Relaxed structures from a DFT study of an interstitial N2 molecule in amorphous In-Zn oxide (In:Zn = 2:1)

They can include metastable forms and reference structures, such as a clean host or a free molecule. Learned potentials proposed many of the starting structures, and made any amorphous part.

A periodic cell (In48N2O96Zn24), relaxed in r2SCAN:
170
Lattice="13.0111 0 0 0 13.0111 0 0 0 13.0111" pbc="T T T"
O 4.917 6.207 0.154
In 12.128 8.015 0.245
In 1.874 9.601 0.237
O 8.18 6.515 0.26
O 7.886 2.727 0.406
Zn 1.659 6.324 0.365
O 5.61 8.938 0.373
O 4.151 3.537 0.503
In 11.902 4.011 0.645
O 11.002 1.952 0.761
In 2.055 12.775 0.835
In 2.068 3.036 0.891
O 12.743 5.993 0.973
Zn 5.986 2.973 1.133
O 2.708 7.906 1.14
O 6.663 11.348 1.106
O 0.063 12.564 1.291
Zn 6.614 0.202 1.446
O 9.921 4.502 1.431
In 6.434 7.141 1.397
O 3.108 11.068 1.382
O 10.742 11.059 1.363
Zn 4.99 10.411 1.471
O 0.322 9.348 1.598
In 9.296 9.483 1.638
O 2.214 5.019 1.843
O 10.75 7.99 1.777
O 6.393 4.851 1.869
In 9.264 2.459 1.988
In 9.467 6.405 2.037
O 2.443 1.368 2.11
In 4.247 5.277 2.114
O 0.221 3.206 2.181
In 12.326 1.303 2.471
O 8.324 0.589 2.564
Zn 9.628 12.22 2.622
O 5.88 1.591 2.688
O 8.02 7.889 2.654
In 12.403 10.909 2.715
Zn 0.451 5.255 2.774
Zn 1.601 8.24 2.753
O 4.972 7.098 2.933
In 3.966 1.843 3.425
O 5.056 10.342 3.407
O 8.972 10.545 3.42
Zn 2.993 11.162 3.382
O 11.308 12.607 3.483
O 10.67 2.261 3.619
O 8.208 3.403 3.731
Zn 6.592 4.586 3.744
O 4.594 3.937 3.888
O 0.811 6.908 3.887
In 7.035 10.501 3.919
O 1.033 11.662 3.908
O 2.557 9.331 4.026
O 9.886 6.159 4.093
O 12.109 9.298 4.28
O 3.679 12.869 4.252
In 7.357 1.482 4.35
O 12.223 4.819 4.358
In 4.567 8.519 4.413
O 12.946 1.403 4.647
In 10.182 4.073 4.569
In 11.74 7.131 4.619
Zn 8.206 7.4 4.693
O 2.53 2.345 4.885
In 0.635 3.381 5.09
O 6.712 12.245 5.115
In 1.696 0.378 5.225
In 10.886 0.692 5.183
O 6.978 5.851 5.185
O 6.836 8.783 5.168
In 1.003 10.142 5.38
Zn 10.673 9.833 5.527
O 8.892 1.06 5.735
In 1.861 6.731 5.759
In 4.632 11.927 5.85
O 6.31 2.521 5.897
In 3.913 3.733 5.942
O 3.924 7.186 5.875
O 9.83 8.083 5.947
O 2.003 4.728 6.065
O 10.087 11.534 6.126
O 4.596 9.917 6.256
O 2.395 11.618 6.278
O 9.476 3.803 6.509
In 7.42 4.303 6.55
O 12.687 6.866 6.548
O 1.63 8.626 6.648
In 8.216 12.248 6.647
Zn 5.697 6.624 6.692
O 12.364 10.17 6.824
O 12.559 3.426 6.888
Zn 6.369 9.381 6.976
O 11.152 0.729 7.287
O 1.347 0.942 7.274
O 5.14 4.853 7.282
O 3.989 2.342 7.492
Zn 12.946 8.501 7.652
In 3.44 8.712 7.667
O 5.146 12.749 7.674
In 12.509 5.215 7.777
O 7.612 6.144 7.839
In 9.377 7.215 7.779
In 5.926 1.782 7.916
In 9.427 2.191 7.937
O 7.357 10.713 7.915
In 11.439 11.703 7.871
O 5.417 8.101 8.105
In 12.694 1.818 8.198
In 2.136 12.218 8.237
O 8.035 0.502 8.32
O 7.487 3.24 8.459
O 10.691 5.828 8.496
O 2.637 6.81 8.552
Zn 3.914 5.312 8.759
Zn 2.806 2.114 8.898
O 2.56 10.244 9.011
O 0.171 12.051 9.066
O 11.024 2.572 9.32
In 6.194 12.048 9.307
Zn 8.476 10.066 9.439
O 10.142 11.26 9.371
O 9.545 8.451 9.481
O 12.983 8.609 9.543
In 7.109 5.011 9.579
O 0.991 2.352 9.724
O 0.091 5.506 9.823
O 2.823 0.321 9.861
Zn 9.122 12.761 9.929
O 5.796 1.105 10.019
O 3.412 3.792 10.036
Zn 5.413 7.865 10.047
O 5.3 5.925 10.101
In 1.675 7.279 10.33
Zn 11.17 8.967 10.449
In 0.53 10.5 10.37
In 10.963 5.577 10.509
O 7.701 11.526 10.629
In 1.41 4.118 10.744
O 8.743 5.702 10.723
O 6.979 8.766 10.675
Zn 3.538 10.35 10.685
O 9.042 1.406 10.86
O 3.628 8.415 10.931
Zn 1.07 0.79 10.98
O 5.024 11.454 11.077
In 4.271 0.474 11.421
In 10.992 1.957 11.416
O 6.644 3.918 11.392
O 12.283 0.337 11.546
In 7.146 1.862 11.492
In 8.641 7.716 11.508
In 4.53 4.72 11.724
O 2.442 5.721 11.686
O 10.85 7.353 11.668
O 12.026 10.128 11.806
O 1.961 11.086 11.816
O 10.66 4.038 11.864
O 0.905 8.025 12.129
In 6.799 10.342 12.185
O 2.486 1.129 12.37
O 0.567 3.367 12.463
N 9.571 12.236 12.493
In 8.5 4.555 12.582
Zn 4.111 7.85 12.707
O 8.663 9.439 12.715
O 5.753 1.038 12.842
Zn 11.836 11.848 12.787
N 8.764 12.785 12.99

A periodic cell (In48N2O96Zn24), relaxed in HSE06:
170
Lattice="13.0111 0 0 0 13.0111 0 0 0 13.0111" pbc="T T T"
O 4.914 6.209 0.164
In 1.826 9.608 0.236
O 8.171 6.507 0.268
In 12.134 7.967 0.264
O 7.884 2.753 0.405
Zn 1.67 6.319 0.372
O 5.626 8.93 0.394
O 4.141 3.562 0.483
In 11.918 3.991 0.616
O 10.997 1.959 0.759
In 2.085 3.059 0.899
In 2.064 12.801 0.881
O 12.748 5.968 0.975
O 6.574 11.403 1.002
Zn 5.971 2.984 1.125
O 2.683 7.932 1.131
O 0.077 12.581 1.314
Zn 6.605 0.233 1.421
O 9.935 4.511 1.398
In 6.433 7.138 1.408
O 10.753 11.046 1.382
O 3.071 11.072 1.385
Zn 4.973 10.421 1.457
O 0.298 9.348 1.605
In 9.308 9.47 1.629
O 10.734 7.972 1.751
O 6.367 4.853 1.888
O 2.227 5.022 1.859
In 9.268 2.474 1.971
In 9.47 6.39 2.042
O 2.489 1.405 2.102
O 0.22 3.193 2.143
In 4.25 5.281 2.121
O 8.325 0.613 2.537
In 12.314 1.316 2.466
Zn 9.615 12.222 2.624
O 5.876 1.599 2.703
O 8.034 7.844 2.664
In 12.396 10.914 2.728
Zn 0.448 5.227 2.777
Zn 1.584 8.25 2.757
O 4.962 7.1 2.932
O 8.889 10.556 3.344
O 5.057 10.325 3.39
Zn 2.986 11.156 3.389
In 3.973 1.84 3.454
O 11.3 12.618 3.477
O 10.672 2.271 3.608
O 8.23 3.415 3.712
Zn 6.588 4.573 3.758
O 4.586 3.927 3.905
O 0.806 6.899 3.888
O 1.014 11.652 3.929
O 2.545 9.332 4.03
In 7.007 10.485 3.966
O 9.946 6.147 4.084
In 7.382 1.505 4.33
O 12.102 9.28 4.296
O 3.67 12.864 4.268
O 12.254 4.778 4.378
In 4.549 8.523 4.399
O 12.956 1.412 4.637
In 10.199 4.071 4.563
In 11.766 7.117 4.629
Zn 8.208 7.394 4.702
O 2.534 2.333 4.907
In 0.648 3.367 5.142
O 6.702 12.218 5.133
In 1.687 0.377 5.234
In 10.896 0.704 5.159
O 6.999 5.836 5.198
O 6.818 8.77 5.18
In 1.003 10.144 5.391
Zn 10.689 9.789 5.584
O 8.902 1.02 5.685
In 1.864 6.728 5.742
O 6.36 2.524 5.899
In 3.912 3.738 5.949
O 3.913 7.201 5.858
In 4.624 11.938 5.866
O 2.024 4.737 6.045
O 9.803 8.055 5.983
O 10.066 11.492 6.142
O 4.584 9.932 6.246
O 2.382 11.632 6.288
O 9.475 3.772 6.487
In 7.431 4.308 6.568
O 12.692 6.858 6.557
O 1.633 8.615 6.629
In 8.215 12.245 6.638
Zn 5.684 6.625 6.672
O 12.372 10.169 6.835
O 12.603 3.443 6.943
Zn 6.349 9.399 6.982
O 11.18 0.722 7.237
O 1.339 0.941 7.276
O 5.129 4.866 7.268
O 4.015 2.36 7.496
Zn 12.974 8.504 7.661
In 3.434 8.717 7.652
O 5.194 12.765 7.657
In 12.506 5.233 7.8
In 9.374 7.207 7.814
In 5.942 1.788 7.907
In 9.432 2.182 7.906
O 7.63 6.127 7.86
O 7.354 10.723 7.915
In 11.429 11.71 7.852
O 5.402 8.103 8.092
In 12.694 1.806 8.206
In 2.114 12.222 8.244
O 8.07 0.523 8.287
O 7.491 3.247 8.46
O 10.691 5.826 8.518
O 2.64 6.835 8.574
Zn 3.92 5.328 8.762
Zn 2.818 2.123 8.898
O 2.575 10.251 8.978
O 0.157 12.041 9.048
O 10.997 2.482 9.306
In 6.188 12.044 9.302
Zn 8.505 10.086 9.425
O 10.141 11.294 9.35
O 9.549 8.454 9.496
In 7.121 5.008 9.59
O 13.005 8.616 9.553
O 0.99 2.366 9.719
O 2.832 0.331 9.843
O 0.08 5.499 9.832
Zn 9.092 12.775 9.915
O 5.814 1.097 10.006
O 3.405 3.814 10.039
Zn 5.408 7.86 10.036
O 5.316 5.917 10.101
In 1.704 7.303 10.354
In 0.508 10.516 10.361
In 10.966 5.586 10.525
Zn 11.19 8.94 10.471
O 7.691 11.512 10.614
In 1.414 4.132 10.734
O 8.75 5.702 10.74
O 6.973 8.742 10.697
Zn 3.518 10.345 10.671
O 9.02 1.393 10.9
O 3.634 8.416 10.947
Zn 1.079 0.832 11.004
O 5.013 11.456 11.035
In 4.282 0.46 11.404
In 10.966 1.937 11.405
O 6.649 3.93 11.391
In 7.131 1.886 11.485
In 8.631 7.715 11.524
O 12.29 0.361 11.56
In 4.527 4.743 11.723
O 2.439 5.732 11.681
O 10.846 7.344 11.684
O 10.687 4.021 11.839
O 12.029 10.15 11.79
O 1.948 11.039 11.79
O 0.882 8.014 12.139
In 6.794 10.331 12.172
O 2.51 1.073 12.374
O 0.616 3.38 12.462
N 9.571 12.239 12.528
In 8.505 4.562 12.582
Zn 4.116 7.865 12.735
O 8.645 9.428 12.729
O 5.735 1.09 12.819
Zn 11.853 11.852 12.795
N 8.726 12.764 12.967
